Relaxed point defects in Tm3Au3Sb4 (I-43d)

Each is one defect in a periodic cell, named by the atoms that it adds and removes. Nearby atoms may have rearranged, and its site needn't be the most stable one. Unless it was free, the lattice is the bulk crystal's, which may come from another functional.

Sb in place of one Au atom (Au17Sb25Tm18, charge -1, atomic moments summing to 0.7 μB), relaxed in r2SCAN:
60
Lattice="0 0 -9.8106 0 9.8106 0 14.7159 4.9053 -4.9053" pbc="T T T"
Sb 13.835 8.912 -13.859
Sb 11.429 13.09 -13.033
Au 13.519 4.879 -12.262
Tm 11.048 9.774 -12.283
Tm 8.531 4.89 -12.237
Sb 11.385 6.396 -11.371
Sb 8.204 8.231 -11.364
Tm 4.93 7.33 -11.027
Au 9.745 12.255 -10.993
Sb 4.038 10.647 -10.755
Sb 5.748 4.04 -10.669
Sb 13.857 10.648 -10.694
Tm 7.191 11.026 -9.993
Au 12.336 8.482 -9.902
Tm 2.438 3.676 -9.8
Au 7.396 6.116 -9.781
Au 2.474 8.567 -9.845
Tm 12.315 13.467 -9.807
Sb 11.048 10.719 -9.08
Sb 0.873 0.838 -8.953
Sb 8.895 4.012 -8.884
Au 4.854 2.399 -8.62
Tm 0.038 7.326 -8.608
Tm 9.726 7.603 -8.487
Sb 3.321 6.466 -8.255
Sb 13.184 6.487 -8.232
Sb 6.454 8.165 -8.182
Au 11.018 5.05 -7.461
Sb 8.688 10.556 -7.505
Au 1.219 4.904 -7.384
Tm 6.031 4.86 -7.372
Tm 3.615 9.762 -7.36
Tm 13.508 9.792 -7.377
Sb 3.278 3.299 -6.499
Sb 13.12 13.156 -6.508
Sb 6.132 11.405 -6.334
Tm 0.05 2.435 -6.188
Au 4.872 7.321 -6.117
Tm 9.981 12.586 -5.878
Sb 8.919 5.807 -5.766
Sb 0.873 8.901 -5.789
Sb 10.782 8.816 -5.718
Tm 7.493 8.615 -5.139
Au 2.414 1.202 -4.891
Au 7.33 3.683 -4.905
Tm 2.455 6.058 -4.917
Tm 12.29 6.114 -4.892
Au 12.299 11.026 -4.915
Sb 5.749 5.775 -4.014
Sb 3.964 8.893 -4.047
Tm 4.845 2.431 -3.656
Au 0.057 7.321 -3.68
Au 9.802 7.308 -3.618
Sb 8.25 11.384 -3.356
Sb 1.562 3.307 -3.323
Au 6.144 9.727 -2.65
Tm 1.186 9.784 -2.456
Au 3.656 4.882 -2.429
Sb 1.575 6.455 -1.568
Au 0.037 2.44 -1.218

Tm in place of one Sb atom (Au18Sb23Tm19, charge +2), relaxed in r2SCAN:
60
Lattice="0 0 -9.8106 0 9.8106 0 14.7159 4.9053 -4.9053" pbc="T T T"
Sb 13.843 8.881 -13.897
Tm 14.689 12.256 -13.409
Sb 11.439 13.135 -13.072
Tm 8.564 4.895 -12.291
Au 13.536 5.054 -12.334
Tm 10.976 9.842 -12.277
Sb 11.36 6.487 -11.361
Sb 8.203 8.235 -11.385
Tm 4.93 7.329 -11.152
Au 9.771 12.274 -11.035
Tm 14.533 7.393 -10.78
Sb 5.729 4.014 -10.717
Sb 3.963 10.642 -10.732
Sb 13.828 10.64 -10.659
Tm 2.468 3.977 -9.989
Au 7.324 6.115 -9.857
Au 12.146 8.62 -9.785
Tm 7.323 11.011 -9.829
Tm 12.249 13.463 -9.761
Au 2.416 8.64 -9.666
Sb 8.916 4.06 -8.965
Sb 10.621 10.713 -8.922
Tm 1.154 1.135 -8.669
Au 4.81 2.397 -8.675
Au 14.682 12.215 -8.566
Tm 9.752 7.346 -8.542
Sb 3.274 6.464 -8.222
Sb 6.51 8.167 -8.23
Sb 13.099 6.555 -8.132
Au 1.156 4.83 -7.398
Tm 6.148 4.815 -7.426
Au 11.037 4.881 -7.379
Tm 3.954 9.659 -7.288
Au 8.559 9.796 -7.332
Tm 13.452 9.818 -7.345
Sb 3.199 3.205 -6.623
Sb 6.484 11.417 -6.567
Sb 13.16 13.149 -6.453
Au 4.945 7.207 -6.155
Tm 9.844 12.263 -6.113
Sb 8.968 5.763 -5.763
Sb 0.802 8.919 -5.808
Sb 10.652 8.971 -5.751
Au 2.401 1.17 -4.991
Tm 2.409 6.117 -4.961
Au 7.385 3.655 -4.942
Tm 12.262 6.158 -4.932
Tm 7.369 8.545 -4.895
Au 12.286 11.043 -4.898
Sb 5.8 5.735 -4.069
Sb 4.049 8.913 -4.122
Tm 4.899 2.402 -3.777
Au 9.836 7.357 -3.659
Sb 1.58 3.282 -3.353
Sb 8.196 11.395 -3.327
Au 3.696 4.866 -2.609
Tm 1.272 9.761 -2.488
Au 6.104 9.803 -2.484
Sb 1.678 6.576 -1.621
Au 0.151 2.365 -1.173

Tm in place of one Sb atom (Au18Sb23Tm19, charge +4), relaxed in r2SCAN:
60
Lattice="0 0 -9.8106 0 9.8106 0 14.7159 4.9053 -4.9053" pbc="T T T"
Sb 13.833 8.854 -13.865
Tm 14.657 12.227 -13.43
Sb 11.456 13.12 -13.103
Tm 8.566 4.883 -12.283
Au 13.542 5.043 -12.322
Tm 10.964 9.829 -12.274
Sb 11.389 6.502 -11.397
Sb 8.197 8.217 -11.372
Tm 4.952 7.325 -11.11
Au 9.789 12.26 -11.047
Sb 5.724 4.01 -10.705
Tm 14.564 7.426 -10.748
Sb 13.84 10.62 -10.662
Sb 3.928 10.698 -10.719
Tm 2.521 4.023 -9.947
Au 7.328 6.102 -9.844
Au 12.142 8.611 -9.786
Tm 7.346 11.004 -9.816
Tm 12.238 13.458 -9.767
Au 2.408 8.659 -9.685
Sb 8.926 4.053 -8.991
Sb 10.625 10.7 -8.921
Tm 1.148 1.174 -8.671
Au 4.846 2.399 -8.658
Au 14.679 12.231 -8.605
Tm 9.742 7.35 -8.537
Sb 3.249 6.5 -8.21
Sb 6.499 8.157 -8.22
Sb 13.086 6.517 -8.144
Au 1.163 4.84 -7.406
Tm 6.133 4.814 -7.401
Au 11.013 4.864 -7.393
Tm 13.476 9.836 -7.363
Tm 3.974 9.665 -7.28
Au 8.557 9.785 -7.333
Sb 3.21 3.222 -6.631
Sb 6.5 11.423 -6.556
Sb 13.132 13.128 -6.483
Au 4.927 7.214 -6.139
Tm 9.849 12.243 -6.126
Sb 8.95 5.76 -5.755
Sb 0.851 8.936 -5.847
Sb 10.637 8.957 -5.734
Au 2.427 1.187 -5.011
Tm 2.424 6.102 -4.964
Au 7.391 3.653 -4.938
Tm 12.194 6.133 -4.948
Tm 7.348 8.563 -4.887
Au 12.295 11.01 -4.914
Sb 5.801 5.734 -4.068
Sb 4.05 8.941 -4.11
Tm 4.911 2.415 -3.773
Au 9.802 7.354 -3.65
Sb 1.631 3.25 -3.333
Sb 8.185 11.405 -3.316
Au 3.701 4.873 -2.598
Tm 1.266 9.756 -2.538
Au 6.094 9.795 -2.45
Sb 1.653 6.589 -1.634
Au 0.114 2.393 -1.195

Tm in place of one Sb atom (Au18Sb23Tm19, charge +6), relaxed in r2SCAN:
60
Lattice="0 0 -9.8106 0 9.8106 0 14.7159 4.9053 -4.9053" pbc="T T T"
Sb 13.794 8.84 -13.859
Tm 14.655 12.162 -13.413
Sb 11.451 13.125 -13.09
Tm 8.566 4.889 -12.28
Au 13.534 5.031 -12.311
Tm 10.932 9.851 -12.252
Sb 11.416 6.505 -11.418
Sb 8.162 8.234 -11.354
Tm 4.977 7.274 -11.103
Au 9.792 12.278 -11.032
Sb 5.741 4.017 -10.721
Tm 14.573 7.442 -10.718
Sb 13.841 10.606 -10.683
Sb 3.867 10.745 -10.677
Tm 2.534 3.985 -9.979
Au 7.358 6.092 -9.837
Au 12.126 8.614 -9.777
Tm 7.368 10.987 -9.814
Tm 12.208 13.466 -9.75
Au 2.434 8.621 -9.708
Sb 8.951 4.058 -8.957
Sb 10.624 10.708 -8.91
Tm 1.127 1.157 -8.68
Au 4.891 2.43 -8.648
Au 14.668 12.244 -8.624
Tm 9.754 7.356 -8.501
Sb 3.239 6.474 -8.215
Sb 13.08 6.513 -8.155
Sb 6.525 8.143 -8.216
Au 1.164 4.766 -7.423
Tm 6.152 4.832 -7.387
Tm 13.476 9.825 -7.368
Au 11.032 4.876 -7.339
Tm 4.019 9.676 -7.33
Au 8.564 9.779 -7.313
Sb 3.258 3.261 -6.615
Sb 6.514 11.425 -6.546
Sb 13.151 13.119 -6.481
Au 4.915 7.223 -6.154
Tm 9.822 12.243 -6.132
Sb 0.877 8.926 -5.923
Sb 8.948 5.766 -5.73
Sb 10.635 8.945 -5.706
Au 2.451 1.191 -5.085
Tm 2.425 6.08 -4.982
Au 7.381 3.644 -4.925
Tm 12.161 6.18 -4.944
Tm 7.33 8.573 -4.879
Au 12.283 11.017 -4.925
Sb 5.806 5.747 -4.08
Sb 4.031 8.932 -4.139
Tm 4.885 2.43 -3.757
Au 9.76 7.371 -3.618
Sb 1.641 3.239 -3.336
Sb 8.172 11.417 -3.279
Au 3.701 4.905 -2.601
Tm 1.319 9.786 -2.599
Au 6.043 9.792 -2.463
Sb 1.648 6.594 -1.662
Au 0.086 2.38 -1.208

Tm in place of one Sb atom (Au18Sb23Tm19, charge -2), relaxed in r2SCAN:
60
Lattice="0 0 -9.8106 0 9.8106 0 14.7159 4.9053 -4.9053" pbc="T T T"
Sb 13.796 8.922 -13.878
Tm 14.693 12.359 -13.418
Sb 11.423 13.17 -13.05
Tm 8.6 4.893 -12.302
Au 13.54 5.118 -12.324
Tm 11.009 9.817 -12.264
Sb 8.248 8.24 -11.399
Sb 11.343 6.503 -11.305
Tm 4.896 7.353 -11.095
Au 9.782 12.255 -11.032
Tm 14.547 7.442 -10.777
Sb 3.953 10.606 -10.751
Sb 5.746 3.963 -10.708
Sb 13.833 10.693 -10.68
Tm 2.5 3.956 -9.994
Au 7.332 6.107 -9.9
Tm 7.329 11.022 -9.829
Tm 12.289 13.501 -9.805
Au 12.165 8.662 -9.726
Au 2.332 8.643 -9.647
Sb 8.889 4.045 -8.956
Sb 10.633 10.748 -8.897
Au 4.742 2.338 -8.661
Tm 1.202 1.165 -8.605
Tm 9.776 7.336 -8.594
Au 14.656 12.25 -8.542
Sb 3.358 6.449 -8.231
Sb 6.51 8.157 -8.239
Sb 13.125 6.562 -8.145
Tm 6.101 4.811 -7.457
Au 1.173 4.848 -7.435
Au 11.039 4.905 -7.393
Tm 3.891 9.605 -7.253
Au 8.569 9.793 -7.331
Tm 13.509 9.821 -7.307
Sb 3.246 3.256 -6.565
Sb 6.458 11.387 -6.558
Sb 13.157 13.187 -6.444
Au 5.017 7.195 -6.119
Tm 9.843 12.277 -6.131
Sb 8.943 5.764 -5.791
Sb 0.818 8.895 -5.798
Sb 10.693 8.95 -5.771
Au 2.373 1.185 -4.989
Tm 2.415 6.141 -4.977
Au 7.367 3.641 -4.946
Tm 12.349 6.163 -4.912
Tm 7.384 8.542 -4.897
Au 12.262 11.086 -4.902
Sb 3.996 8.892 -4.086
Sb 5.857 5.737 -4.027
Tm 4.879 2.374 -3.739
Au 9.855 7.336 -3.681
Sb 1.559 3.345 -3.324
Sb 8.226 11.375 -3.35
Au 3.724 4.903 -2.602
Au 6.127 9.785 -2.494
Tm 1.244 9.784 -2.379
Sb 1.669 6.567 -1.619
Au 0.157 2.324 -1.123

Tm in place of one Sb atom (Au18Sb23Tm19, charge +3, atomic moments summing to 0.7 μB), relaxed in r2SCAN:
60
Lattice="0 0 -9.8106 0 9.8106 0 14.7159 4.9053 -4.9053" pbc="T T T"
Sb 13.837 8.868 -13.879
Tm 14.671 12.239 -13.412
Sb 11.444 13.13 -13.09
Tm 8.564 4.891 -12.289
Au 13.535 5.048 -12.319
Tm 10.968 9.837 -12.274
Sb 11.373 6.497 -11.379
Sb 8.202 8.227 -11.378
Tm 4.942 7.328 -11.135
Au 9.778 12.27 -11.041
Tm 14.551 7.412 -10.759
Sb 5.726 4.014 -10.711
Sb 13.835 10.63 -10.66
Sb 3.947 10.657 -10.725
Tm 2.494 4.001 -9.97
Au 7.326 6.109 -9.853
Au 12.145 8.616 -9.785
Tm 7.333 11.008 -9.823
Tm 12.243 13.459 -9.762
Au 2.405 8.648 -9.672
Sb 8.92 4.057 -8.977
Sb 10.624 10.708 -8.924
Tm 1.146 1.153 -8.658
Au 4.821 2.394 -8.672
Au 14.681 12.222 -8.584
Tm 9.747 7.348 -8.539
Sb 3.259 6.479 -8.214
Sb 6.507 8.162 -8.227
Sb 13.094 6.539 -8.139
Au 1.161 4.831 -7.4
Tm 6.14 4.813 -7.42
Au 11.028 4.875 -7.387
Tm 13.465 9.825 -7.35
Tm 3.966 9.659 -7.285
Au 8.559 9.794 -7.334
Sb 3.207 3.209 -6.629
Sb 6.489 11.422 -6.564
Sb 13.147 13.14 -6.469
Au 4.94 7.207 -6.151
Tm 9.848 12.257 -6.122
Sb 8.959 5.763 -5.762
Sb 0.83 8.924 -5.826
Sb 10.644 8.968 -5.74
Au 2.415 1.176 -5.001
Tm 2.418 6.108 -4.962
Au 7.387 3.656 -4.942
Tm 12.228 6.149 -4.939
Tm 7.359 8.552 -4.896
Au 12.292 11.03 -4.905
Sb 5.8 5.734 -4.07
Sb 4.051 8.922 -4.118
Tm 4.903 2.406 -3.774
Au 9.821 7.356 -3.655
Sb 1.604 3.267 -3.344
Sb 8.192 11.404 -3.324
Au 3.7 4.87 -2.604
Tm 1.269 9.761 -2.513
Au 6.102 9.798 -2.471
Sb 1.665 6.583 -1.626
Au 0.136 2.38 -1.181

Tm in place of one Sb atom (Au18Sb23Tm19, charge +1, atomic moments summing to 0.7 μB), relaxed in r2SCAN:
60
Lattice="0 0 -9.8106 0 9.8106 0 14.7159 4.9053 -4.9053" pbc="T T T"
Sb 13.832 8.899 -13.9
Tm 14.691 12.293 -13.421
Sb 11.424 13.149 -13.068
Tm 8.575 4.896 -12.298
Au 13.531 5.073 -12.333
Tm 10.986 9.83 -12.269
Sb 8.206 8.232 -11.394
Sb 11.344 6.488 -11.335
Tm 4.917 7.334 -11.128
Au 9.772 12.273 -11.036
Tm 14.531 7.401 -10.779
Sb 5.735 4.004 -10.723
Sb 3.976 10.624 -10.734
Sb 13.824 10.653 -10.669
Tm 2.471 3.968 -9.995
Au 7.327 6.108 -9.86
Au 12.152 8.632 -9.766
Tm 7.329 11.006 -9.833
Tm 12.258 13.472 -9.783
Au 2.391 8.636 -9.658
Sb 8.913 4.051 -8.955
Sb 10.618 10.725 -8.918
Tm 1.14 1.129 -8.679
Au 4.807 2.389 -8.674
Tm 9.761 7.342 -8.562
Au 14.685 12.223 -8.563
Sb 3.312 6.451 -8.238
Sb 6.512 8.165 -8.232
Sb 13.106 6.56 -8.137
Tm 6.129 4.811 -7.434
Au 1.157 4.852 -7.412
Au 11.041 4.887 -7.382
Tm 3.942 9.635 -7.291
Au 8.562 9.794 -7.332
Tm 13.457 9.821 -7.334
Sb 3.182 3.188 -6.629
Sb 6.477 11.403 -6.558
Sb 13.151 13.153 -6.456
Au 4.956 7.202 -6.145
Tm 9.837 12.263 -6.118
Sb 8.965 5.766 -5.776
Sb 0.797 8.92 -5.803
Sb 10.663 8.964 -5.756
Au 2.404 1.162 -4.973
Tm 2.403 6.106 -4.97
Au 7.382 3.651 -4.947
Tm 12.292 6.162 -4.921
Tm 7.376 8.542 -4.901
Au 12.274 11.059 -4.891
Sb 5.813 5.73 -4.061
Sb 4.038 8.9 -4.109
Tm 4.891 2.395 -3.77
Au 9.846 7.351 -3.667
Sb 1.572 3.307 -3.36
Sb 8.208 11.386 -3.335
Au 3.7 4.877 -2.609
Au 6.111 9.796 -2.496
Tm 1.255 9.771 -2.448
Sb 1.672 6.568 -1.619
Au 0.16 2.364 -1.17

Tm in place of one Sb atom (Au18Sb23Tm19, charge +5, atomic moments summing to 0.6 μB), relaxed in r2SCAN:
60
Lattice="0 0 -9.8106 0 9.8106 0 14.7159 4.9053 -4.9053" pbc="T T T"
Sb 13.812 8.845 -13.864
Tm 14.655 12.19 -13.424
Sb 11.454 13.123 -13.096
Tm 8.563 4.886 -12.279
Au 13.536 5.036 -12.317
Tm 10.947 9.841 -12.263
Sb 11.403 6.505 -11.41
Sb 8.179 8.227 -11.362
Tm 4.964 7.299 -11.103
Au 9.792 12.27 -11.039
Sb 5.733 4.014 -10.714
Tm 14.569 7.435 -10.735
Sb 13.843 10.613 -10.674
Sb 3.898 10.725 -10.696
Tm 2.531 4.001 -9.961
Au 7.344 6.097 -9.839
Au 12.135 8.614 -9.782
Tm 7.357 10.994 -9.816
Tm 12.224 13.463 -9.757
Au 2.422 8.637 -9.7
Sb 8.941 4.056 -8.974
Sb 10.625 10.705 -8.916
Tm 1.141 1.162 -8.674
Au 4.872 2.416 -8.651
Au 14.673 12.24 -8.615
Tm 9.748 7.355 -8.517
Sb 3.243 6.486 -8.212
Sb 13.084 6.515 -8.153
Sb 6.512 8.148 -8.215
Au 1.163 4.8 -7.418
Tm 6.142 4.823 -7.39
Au 11.023 4.872 -7.364
Tm 13.483 9.829 -7.366
Tm 4 9.673 -7.307
Au 8.561 9.782 -7.324
Sb 3.235 3.243 -6.62
Sb 6.509 11.424 -6.549
Sb 13.142 13.125 -6.482
Au 4.917 7.219 -6.144
Tm 9.833 12.244 -6.131
Sb 0.863 8.93 -5.89
Sb 8.949 5.763 -5.741
Sb 10.636 8.949 -5.72
Au 2.438 1.187 -5.055
Tm 2.422 6.086 -4.973
Au 7.386 3.649 -4.928
Tm 12.175 6.162 -4.946
Tm 7.337 8.568 -4.882
Au 12.286 11.013 -4.922
Sb 5.803 5.742 -4.072
Sb 4.036 8.938 -4.124
Tm 4.897 2.424 -3.766
Au 9.778 7.364 -3.632
Sb 1.639 3.241 -3.335
Sb 8.179 11.41 -3.296
Au 3.7 4.892 -2.596
Tm 1.297 9.772 -2.571
Au 6.066 9.794 -2.458
Sb 1.647 6.587 -1.648
Au 0.099 2.382 -1.203

Tm in place of one Sb atom (Au18Sb23Tm19, charge -1, atomic moments summing to 0.8 μB), relaxed in r2SCAN:
60
Lattice="0 0 -9.8106 0 9.8106 0 14.7159 4.9053 -4.9053" pbc="T T T"
Sb 13.81 8.928 -13.88
Tm 14.694 12.357 -13.414
Sb 11.419 13.168 -13.051
Tm 8.598 4.899 -12.304
Au 13.536 5.108 -12.32
Tm 11.009 9.817 -12.259
Sb 8.227 8.231 -11.4
Sb 11.34 6.499 -11.302
Tm 4.903 7.348 -11.095
Au 9.775 12.263 -11.034
Tm 14.543 7.434 -10.778
Sb 5.739 3.981 -10.713
Sb 3.984 10.595 -10.742
Sb 13.832 10.684 -10.673
Tm 2.483 3.963 -9.992
Au 7.333 6.101 -9.874
Tm 7.326 11.014 -9.83
Tm 12.281 13.492 -9.799
Au 2.339 8.634 -9.662
Au 12.163 8.657 -9.73
Sb 8.907 4.046 -8.951
Sb 10.623 10.745 -8.905
Au 4.758 2.365 -8.663
Tm 1.189 1.143 -8.621
Tm 9.771 7.34 -8.589
Au 14.675 12.245 -8.541
Sb 3.355 6.456 -8.24
Sb 6.513 8.162 -8.236
Sb 13.122 6.569 -8.139
Tm 6.1 4.81 -7.446
Au 1.171 4.864 -7.429
Au 11.045 4.906 -7.387
Tm 3.895 9.619 -7.277
Au 8.568 9.793 -7.332
Tm 13.495 9.823 -7.311
Sb 3.211 3.227 -6.577
Sb 6.468 11.391 -6.555
Sb 13.144 13.174 -6.448
Au 5.001 7.201 -6.126
Tm 9.838 12.269 -6.125
Sb 8.961 5.769 -5.787
Sb 0.802 8.913 -5.783
Sb 10.686 8.958 -5.765
Au 2.391 1.173 -4.967
Au 7.377 3.646 -4.95
Tm 2.409 6.122 -4.979
Tm 12.348 6.168 -4.905
Tm 7.389 8.544 -4.902
Au 12.266 11.083 -4.89
Sb 4.017 8.895 -4.087
Sb 5.846 5.735 -4.037
Tm 4.882 2.384 -3.746
Au 9.863 7.345 -3.676
Sb 1.568 3.341 -3.343
Sb 8.223 11.379 -3.343
Au 3.718 4.898 -2.607
Au 6.128 9.785 -2.503
Tm 1.245 9.787 -2.377
Sb 1.676 6.558 -1.621
Au 0.164 2.348 -1.134

Tm in place of one Au atom (Au17Sb24Tm19, charge +2), loosely relaxed in r2SCAN:
60
Lattice="0 0 -9.8106 0 9.8106 0 14.7159 4.9053 -4.9053" pbc="T T T"
Sb 13.851 8.938 -13.837
Sb 11.423 13.137 -13.139
Tm 8.543 4.903 -12.274
Tm 11.074 9.808 -12.265
Au 13.512 4.877 -12.248
Sb 11.452 6.477 -11.392
Sb 8.221 8.249 -11.381
Tm 4.867 7.347 -11.053
Au 9.813 12.334 -11.088
Sb 5.724 4.045 -10.677
Sb 4.016 10.687 -10.677
Sb 13.868 10.688 -10.705
Tm 7.267 11.207 -10.046
Au 7.351 6.097 -9.883
Tm 2.442 3.667 -9.789
Au 2.456 8.581 -9.834
Au 12.329 8.598 -9.829
Tm 12.297 13.457 -9.815
Sb 10.681 10.756 -9.015
Sb 0.86 0.86 -8.947
Sb 8.9 4.021 -8.939
Tm 9.918 7.139 -8.804
Au 4.896 2.434 -8.566
Tm 0.027 7.355 -8.589
Sb 6.477 8.168 -8.32
Sb 3.308 6.495 -8.235
Sb 13.156 6.51 -8.208
Au 1.226 4.917 -7.384
Tm 6.052 4.908 -7.377
Au 11.058 4.921 -7.396
Tm 3.611 9.808 -7.366
Tm 13.483 9.815 -7.365
Tm 8.597 9.781 -7.343
Sb 3.295 3.333 -6.49
Sb 13.133 13.123 -6.521
Sb 6.511 11.467 -6.431
Au 4.893 7.384 -6.156
Tm 0.041 2.458 -6.148
Tm 9.925 12.49 -5.976
Sb 8.931 5.821 -5.811
Sb 0.879 8.939 -5.77
Sb 10.704 8.875 -5.676
Au 2.452 1.238 -4.897
Au 7.384 3.739 -4.874
Tm 2.446 6.124 -4.924
Tm 12.302 6.124 -4.904
Au 12.314 11.036 -4.897
Tm 7.265 8.374 -4.652
Sb 5.705 5.757 -4.055
Sb 4 8.949 -4.06
Tm 4.884 2.477 -3.702
Au 0.036 7.327 -3.688
Au 9.837 7.269 -3.625
Sb 8.234 11.392 -3.364
Sb 1.559 3.318 -3.32
Tm 1.189 9.806 -2.455
Au 6.087 9.832 -2.482
Au 3.643 4.884 -2.445
Sb 1.576 6.475 -1.58
Au 0.023 2.477 -1.21

Tm in place of one Au atom (Au17Sb24Tm19, charge +1, atomic moments summing to 0.9 μB), loosely relaxed in r2SCAN:
60
Lattice="0 0 -9.8106 0 9.8106 0 14.7159 4.9053 -4.9053" pbc="T T T"
Sb 13.85 8.927 -13.844
Sb 11.422 13.149 -13.154
Tm 8.602 4.912 -12.276
Au 13.507 4.876 -12.251
Tm 11.068 9.817 -12.265
Sb 11.445 6.477 -11.391
Sb 8.229 8.255 -11.368
Tm 4.859 7.347 -11.065
Au 9.875 12.307 -11.067
Sb 5.726 4.051 -10.681
Sb 4.017 10.694 -10.673
Sb 13.875 10.691 -10.703
Tm 7.32 11.235 -10.08
Au 7.384 6.082 -9.896
Tm 2.449 3.662 -9.787
Au 2.453 8.583 -9.834
Au 12.343 8.599 -9.841
Tm 12.312 13.436 -9.799
Sb 0.859 0.863 -8.943
Sb 8.931 4.018 -8.937
Sb 10.701 10.728 -8.949
Tm 9.943 7.168 -8.77
Au 4.915 2.436 -8.565
Tm 0.03 7.355 -8.588
Sb 6.339 8.097 -8.385
Sb 3.291 6.482 -8.23
Sb 13.149 6.504 -8.214
Au 1.217 4.907 -7.383
Tm 6.076 4.906 -7.368
Au 11.066 4.894 -7.371
Tm 3.617 9.804 -7.365
Tm 8.396 9.761 -7.411
Tm 13.49 9.822 -7.369
Sb 3.291 3.329 -6.494
Sb 13.152 13.121 -6.502
Sb 6.422 11.491 -6.344
Tm 0.036 2.453 -6.159
Au 4.886 7.365 -6.138
Tm 9.909 12.379 -5.998
Sb 8.953 5.822 -5.811
Sb 0.88 8.941 -5.775
Sb 10.662 8.96 -5.753
Au 2.443 1.239 -4.89
Au 7.401 3.755 -4.867
Tm 2.447 6.108 -4.923
Tm 12.291 6.155 -4.903
Au 12.333 11.031 -4.882
Tm 7.311 8.413 -4.675
Sb 3.995 8.949 -4.056
Sb 5.72 5.761 -4.036
Tm 4.876 2.481 -3.688
Au 0.048 7.331 -3.685
Au 9.864 7.337 -3.651
Sb 1.554 3.322 -3.323
Sb 8.245 11.42 -3.343
Tm 1.19 9.806 -2.453
Au 6.093 9.834 -2.488
Au 3.641 4.883 -2.445
Sb 1.577 6.472 -1.573
Au 0.023 2.47 -1.218

Au in place of one Sb atom (Au19Sb23Tm18, charge -4), relaxed in r2SCAN:
60
Lattice="0 0 -9.8106 0 9.8106 0 14.7159 4.9053 -4.9053" pbc="T T T"
Sb 13.855 8.951 -13.904
Sb 11.329 13.111 -13.1
Tm 8.583 4.884 -12.269
Au 13.437 4.864 -12.295
Tm 11.048 9.783 -12.286
Sb 11.374 6.469 -11.364
Sb 8.223 8.211 -11.428
Tm 4.917 7.333 -11.069
Au 9.797 12.229 -11.007
Sb 5.816 4.011 -10.678
Sb 4.053 10.627 -10.673
Sb 13.848 10.708 -10.722
Au 2.438 8.568 -9.857
Au 12.35 8.575 -9.877
Au 7.381 6.125 -9.787
Tm 7.35 10.991 -9.81
Tm 12.283 13.476 -9.786
Tm 2.345 3.376 -9.719
Sb 8.923 4.018 -8.93
Sb 10.675 10.643 -8.938
Au 0.972 0.994 -8.815
Au 4.964 2.41 -8.561
Tm 9.847 7.358 -8.629
Tm 0.035 7.542 -8.647
Sb 3.397 6.483 -8.266
Sb 13.107 6.471 -8.287
Sb 6.476 8.226 -8.238
Tm 3.325 9.914 -7.457
Tm 6.046 4.917 -7.352
Au 1.235 5.03 -7.43
Tm 13.49 9.814 -7.375
Au 11.021 4.937 -7.346
Au 8.582 9.782 -7.337
Sb 3.291 3.318 -6.487
Sb 13.094 13.129 -6.504
Tm 0.102 2.364 -6.444
Sb 6.477 11.36 -6.444
Au 14.696 7.319 -6.171
Au 4.862 7.464 -6.157
Tm 9.808 12.272 -6.126
Sb 8.917 5.778 -5.784
Sb 10.704 8.936 -5.788
Sb 0.803 8.972 -5.777
Au 7.352 3.68 -4.909
Tm 2.449 6.127 -4.906
Tm 12.443 6.119 -4.872
Tm 7.366 8.533 -4.911
Au 12.267 11.063 -4.897
Au 2.408 1.236 -4.809
Sb 5.718 5.777 -4.056
Sb 3.994 8.944 -4.017
Tm 4.883 2.437 -3.682
Au 0.034 7.348 -3.663
Au 9.868 7.321 -3.704
Sb 1.534 3.391 -3.353
Sb 8.254 11.376 -3.337
Au 6.145 9.823 -2.505
Au 3.67 4.813 -2.378
Tm 1.147 9.819 -2.302
Sb 1.601 6.428 -1.581

Au in place of one Tm atom (Au19Sb24Tm17, charge -2), loosely relaxed in r2SCAN:
60
Lattice="0 0 -9.8106 0 9.8106 0 14.7159 4.9053 -4.9053" pbc="T T T"
Sb 13.881 8.89 -13.807
Sb 11.378 13.066 -13.11
Tm 8.579 4.87 -12.265
Tm 11.015 9.777 -12.25
Au 13.471 4.796 -12.199
Sb 11.404 6.44 -11.393
Sb 8.263 8.199 -11.394
Tm 4.922 7.34 -11.046
Tm 14.676 7.281 -10.976
Au 9.811 12.221 -11.01
Sb 5.797 4.03 -10.69
Sb 13.874 10.642 -10.67
Sb 4.069 10.676 -10.627
Tm 2.532 3.73 -9.869
Au 2.508 8.545 -9.926
Au 7.408 6.118 -9.806
Au 12.257 8.556 -9.811
Tm 7.347 10.972 -9.76
Tm 12.275 13.424 -9.792
Sb 0.627 0.567 -9.183
Sb 8.945 4.003 -8.943
Sb 10.681 10.649 -8.922
Tm 0.092 7.26 -8.555
Tm 9.816 7.334 -8.588
Au 14.708 12.263 -8.582
Au 5.028 2.473 -8.529
Sb 3.346 6.504 -8.242
Sb 13.14 6.469 -8.216
Sb 6.482 8.212 -8.249
Au 2.321 1.793 -7.698
Tm 6.199 4.923 -7.371
Au 11.049 4.877 -7.383
Tm 13.493 9.784 -7.374
Au 1.296 4.866 -7.329
Au 8.605 9.75 -7.326
Sb 13.117 13.087 -6.471
Sb 6.512 11.335 -6.434
Sb 3.585 3.529 -6.218
Au 4.977 7.306 -6.168
Tm 9.828 12.219 -6.111
Sb 8.98 5.746 -5.775
Sb 0.918 8.903 -5.781
Sb 10.721 8.908 -5.764
Au 7.416 3.647 -4.926
Tm 12.257 6.092 -4.912
Tm 2.495 6.232 -4.907
Tm 7.351 8.561 -4.904
Au 12.318 10.989 -4.874
Au 2.466 1.188 -4.831
Sb 4.087 8.926 -4.084
Sb 5.841 5.76 -4.014
Au 9.844 7.317 -3.68
Tm 4.97 2.375 -3.608
Sb 1.573 3.304 -3.323
Sb 8.242 11.361 -3.305
Au 3.706 4.88 -2.51
Tm 1.264 9.769 -2.507
Au 6.154 9.761 -2.423
Sb 1.587 6.428 -1.619
Au 0.014 2.477 -1.228
